Relaxed structures: P-3m1 Sm2O2S(0001) on P42/mnm TiO2(110)

6 cells of Sm2O2S(0001) on 4 of TiO2(110), with [1-100] along [1-10]; the film is strained by +1.3% and −3.8% in the plane and +1.0% along its normal. The learned potential PET-MAD placed the film on the substrate, for up to three pairs of terminations. DFT then relaxed up to 6 Å on each side of the interface, with the rest of the substrate held and the rest of the film rigid, and the same atoms of each slab alone.

The interface (132 O, 18 S, 36 Sm and 48 Ti atoms), relaxed in r2SCAN+rVV10:
234
Lattice="0 6.4877 0 -11.8296 0 0 0 0 53.76" pbc="T T F"
O -11.819 6.484 7.438
O -8.862 6.484 7.438
O -5.905 6.484 7.438
O -2.947 6.484 7.438
Ti -10.333 0.003 8.499
Ti -7.375 0.003 8.499
Ti -4.418 0.003 8.499
Ti -1.461 0.003 8.499
O -10.346 2.026 8.566
O -7.389 2.026 8.566
O -4.431 2.026 8.566
O -1.474 2.026 8.566
O -10.345 4.46 8.571
O -7.387 4.46 8.571
O -4.43 4.46 8.571
O -1.473 4.46 8.571
Ti -11.826 3.245 8.893
Ti -8.869 3.245 8.893
Ti -5.911 3.245 8.893
Ti -2.954 3.245 8.893
O -8.872 0.003 9.976
O -5.915 0.003 9.976
O -2.957 0.003 9.976
O 0 0.003 9.976
O -8.872 3.242 10.69
O -5.915 3.242 10.69
O -2.957 3.242 10.69
O 0 3.242 10.69
Ti -11.818 6.487 11.828
Ti -8.861 6.487 11.828
Ti -5.903 6.487 11.828
Ti -2.946 6.487 11.828
O -10.351 1.298 11.937
O -7.394 1.298 11.937
O -4.436 1.298 11.937
O -1.479 1.298 11.937
O -10.352 5.187 11.937
O -7.394 5.187 11.937
O -4.437 5.187 11.937
O -1.48 5.187 11.937
Ti -10.351 3.243 12.049
Ti -7.394 3.243 12.049
Ti -4.437 3.243 12.049
Ti -1.479 3.243 12.049
O -8.872 3.244 13.225
O -5.915 3.244 13.225
O -2.957 3.244 13.225
O 0 3.244 13.225
O -8.872 0 13.928
O -5.915 0 13.928
O -2.957 0 13.928
O 0 0 13.928
Ti -10.351 0 15.198
Ti -7.394 0 15.198
Ti -4.436 0 15.198
Ti -1.479 0 15.198
O -10.351 1.974 15.198
O -7.394 1.974 15.198
O -4.436 1.974 15.198
O -1.479 1.974 15.198
Ti -8.872 3.244 15.198
Ti -5.915 3.244 15.198
Ti -2.957 3.244 15.198
Ti 0 3.244 15.198
O -10.351 4.514 15.198
O -7.394 4.514 15.198
O -4.436 4.514 15.198
O -1.479 4.514 15.198
O -8.872 0 16.468
O -5.915 0 16.468
O -2.957 0 16.468
O 0 0 16.468
O -8.872 3.244 17.172
O -5.915 3.244 17.172
O -2.957 3.244 17.172
O 0 3.244 17.172
Ti -8.872 0 18.442
Ti -5.915 0 18.442
Ti -2.957 0 18.442
Ti 0 0 18.442
O -10.351 1.27 18.442
O -7.394 1.27 18.442
O -4.436 1.27 18.442
O -1.479 1.27 18.442
Ti -10.351 3.244 18.442
Ti -7.394 3.244 18.442
Ti -4.436 3.244 18.442
Ti -1.479 3.244 18.442
O -10.351 5.218 18.442
O -7.394 5.218 18.442
O -4.436 5.218 18.442
O -1.479 5.218 18.442
O -8.872 3.244 19.712
O -5.915 3.244 19.712
O -2.957 3.244 19.712
O 0 3.244 19.712
O -8.872 0 20.416
O -5.915 0 20.416
O -2.957 0 20.416
O 0 0 20.416
Ti -10.35 6.433 21.609
Ti -7.392 6.435 21.609
Ti -4.434 6.439 21.611
Ti -1.479 6.437 21.611
O -7.384 1.948 21.693
O -4.434 1.944 21.717
O -1.487 1.946 21.704
O -10.354 1.951 21.681
Ti -8.867 3.196 21.743
O -10.349 4.535 21.687
O -7.4 4.534 21.681
O -4.438 4.53 21.667
O -1.474 4.532 21.675
Ti -5.907 3.209 21.781
Ti -2.957 3.215 21.793
Ti -0.002 3.2 21.755
O -8.872 0.022 22.96
O -0.001 0.002 22.962
O -5.913 6.447 22.969
O -2.959 6.429 22.974
O -8.867 3.236 23.629
O -0.012 3.257 23.636
O -5.905 3.293 23.652
O -2.964 3.305 23.66
Ti -11.828 0.052 24.773
Ti -8.871 0.086 24.771
Ti -5.916 6.476 24.781
Ti -2.955 6.45 24.787
O -7.37 1.245 25.028
O -4.429 1.214 24.982
O -1.498 1.23 25.002
Ti -10.338 3.339 25.033
O -10.342 5.303 25.013
O -10.357 1.259 25.075
Ti -4.439 3.206 25.115
Ti -7.415 3.294 25.061
Ti -1.447 3.251 25.087
O -7.419 5.288 25.068
O -1.45 5.273 25.118
O -4.444 5.259 25.175
O -2.939 3.12 26.185
O -5.945 3.157 26.178
O -11.796 3.255 26.165
O -8.887 3.309 26.156
O -8.558 1.479 28.113
O -4.618 1.523 28.147
O -0.702 1.497 28.127
O -10.543 4.889 28.192
O -6.593 4.901 28.203
O -2.656 4.91 28.209
Sm -10.547 2.643 28.563
Sm -6.584 2.646 28.625
Sm -2.661 2.647 28.654
Sm -8.569 5.862 28.858
Sm -4.625 5.882 28.857
Sm -0.684 5.87 28.86
S -8.575 3.655 30.645
S -0.671 3.66 30.648
S -10.54 0.503 30.683
S -6.598 0.497 30.694
S -2.654 0.495 30.701
S -4.63 3.671 30.656
Sm -8.569 1.535 32.578
Sm -4.626 1.535 32.58
Sm -0.681 1.535 32.579
Sm -10.54 4.774 32.564
Sm -6.599 4.775 32.567
Sm -2.653 4.775 32.569
O -10.541 2.578 33.187
O -6.597 2.578 33.187
O -2.654 2.578 33.187
O -8.569 5.822 33.187
O -4.626 5.822 33.187
O -0.683 5.822 33.187
O -8.569 1.547 34.942
O -4.626 1.547 34.942
O -0.682 1.547 34.942
O -10.54 4.791 34.942
O -6.597 4.791 34.942
O -2.654 4.791 34.942
Sm -10.54 2.605 35.555
Sm -6.597 2.605 35.555
Sm -2.654 2.605 35.555
Sm -8.569 5.849 35.555
Sm -4.626 5.849 35.555
Sm -0.682 5.849 35.555
S -10.54 0.441 37.457
S -6.597 0.441 37.457
S -2.654 0.441 37.457
S -8.569 3.684 37.457
S -4.625 3.684 37.457
S -0.682 3.684 37.457
Sm -8.569 1.52 39.36
Sm -4.626 1.52 39.36
Sm -0.682 1.52 39.36
Sm -10.54 4.764 39.36
Sm -6.597 4.764 39.36
Sm -2.654 4.764 39.36
O -10.541 2.578 39.973
O -6.597 2.578 39.973
O -2.654 2.578 39.973
O -8.569 5.822 39.973
O -4.626 5.822 39.973
O -0.683 5.822 39.973
O -8.569 1.547 41.728
O -4.626 1.547 41.728
O -0.682 1.547 41.728
O -10.54 4.791 41.728
O -6.597 4.791 41.728
O -2.654 4.791 41.728
Sm -10.546 2.601 42.273
Sm -6.603 2.601 42.273
Sm -2.659 2.601 42.273
Sm -8.574 5.845 42.273
Sm -4.631 5.845 42.273
Sm -0.688 5.845 42.273
S -10.541 0.45 44.138
S -6.598 0.45 44.138
S -2.655 0.45 44.138
S -8.569 3.694 44.138
S -4.626 3.694 44.138
S -0.683 3.694 44.138
Sm -8.57 1.54 46
Sm -4.627 1.54 46
Sm -0.683 1.54 46
Sm -10.541 4.784 46
Sm -6.598 4.784 46
Sm -2.655 4.784 46
O -10.54 2.611 46.574
O -6.597 2.611 46.574
O -2.654 2.611 46.574
O -8.569 5.855 46.574
O -4.625 5.855 46.574
O -0.682 5.855 46.574

The strained slab of P-3m1 Sm2O2S(0001) alone (36 O, 18 S and 36 Sm atoms), relaxed in r2SCAN+rVV10:
90
Lattice="0 6.4877 0 -11.8296 0 0 0 0 32" pbc="T T F"
O -8.574 1.611 6.699
O -4.631 1.61 6.699
O -0.687 1.611 6.699
O -10.546 4.855 6.699
O -6.603 4.854 6.699
O -2.66 4.854 6.699
Sm -10.547 2.67 7.31
Sm -6.603 2.67 7.31
Sm -2.66 2.671 7.31
Sm -8.574 5.914 7.31
Sm -4.631 5.914 7.31
Sm -0.688 5.914 7.31
S -10.547 0.503 9.217
S -6.604 0.503 9.217
S -2.66 0.503 9.217
S -8.575 3.747 9.217
S -4.632 3.747 9.217
S -0.689 3.747 9.217
Sm -8.575 1.581 11.122
Sm -4.631 1.582 11.122
Sm -0.688 1.581 11.122
Sm -10.546 4.825 11.122
Sm -6.603 4.825 11.122
Sm -2.66 4.825 11.122
O -10.546 2.628 11.729
O -6.603 2.628 11.729
O -2.66 2.628 11.729
O -8.575 5.872 11.729
O -4.631 5.872 11.729
O -0.688 5.872 11.729
O -8.575 1.597 13.483
O -4.631 1.597 13.483
O -0.688 1.597 13.483
O -10.546 4.84 13.483
O -6.603 4.84 13.483
O -2.66 4.84 13.483
Sm -10.546 2.655 14.096
Sm -6.603 2.655 14.096
Sm -2.66 2.655 14.096
Sm -8.574 5.898 14.096
Sm -4.631 5.898 14.096
Sm -0.688 5.898 14.096
S -10.546 0.49 15.999
S -6.603 0.49 15.999
S -2.659 0.49 15.999
S -8.574 3.734 15.999
S -4.631 3.734 15.999
S -0.688 3.734 15.999
Sm -8.575 1.57 17.902
Sm -4.631 1.57 17.902
Sm -0.688 1.57 17.902
Sm -10.546 4.814 17.902
Sm -6.603 4.814 17.902
Sm -2.66 4.814 17.902
O -10.546 2.628 18.515
O -6.603 2.628 18.515
O -2.66 2.628 18.515
O -8.575 5.872 18.515
O -4.631 5.872 18.515
O -0.688 5.872 18.515
O -8.575 1.597 20.269
O -4.631 1.597 20.269
O -0.688 1.597 20.269
O -10.546 4.84 20.269
O -6.603 4.84 20.269
O -2.66 4.84 20.269
Sm -10.551 2.651 20.814
Sm -6.608 2.651 20.814
Sm -2.665 2.651 20.814
Sm -8.58 5.894 20.814
Sm -4.637 5.894 20.814
Sm -0.693 5.894 20.814
S -10.547 0.5 22.679
S -6.604 0.5 22.679
S -2.66 0.5 22.679
S -8.575 3.744 22.679
S -4.632 3.744 22.679
S -0.689 3.744 22.679
Sm -8.575 1.59 24.542
Sm -4.632 1.59 24.542
Sm -0.689 1.59 24.542
Sm -10.547 4.833 24.542
Sm -6.604 4.833 24.542
Sm -2.661 4.833 24.542
O -10.546 2.661 25.116
O -6.603 2.661 25.116
O -2.659 2.661 25.116
O -8.574 5.905 25.116
O -4.631 5.905 25.116
O -0.688 5.905 25.116
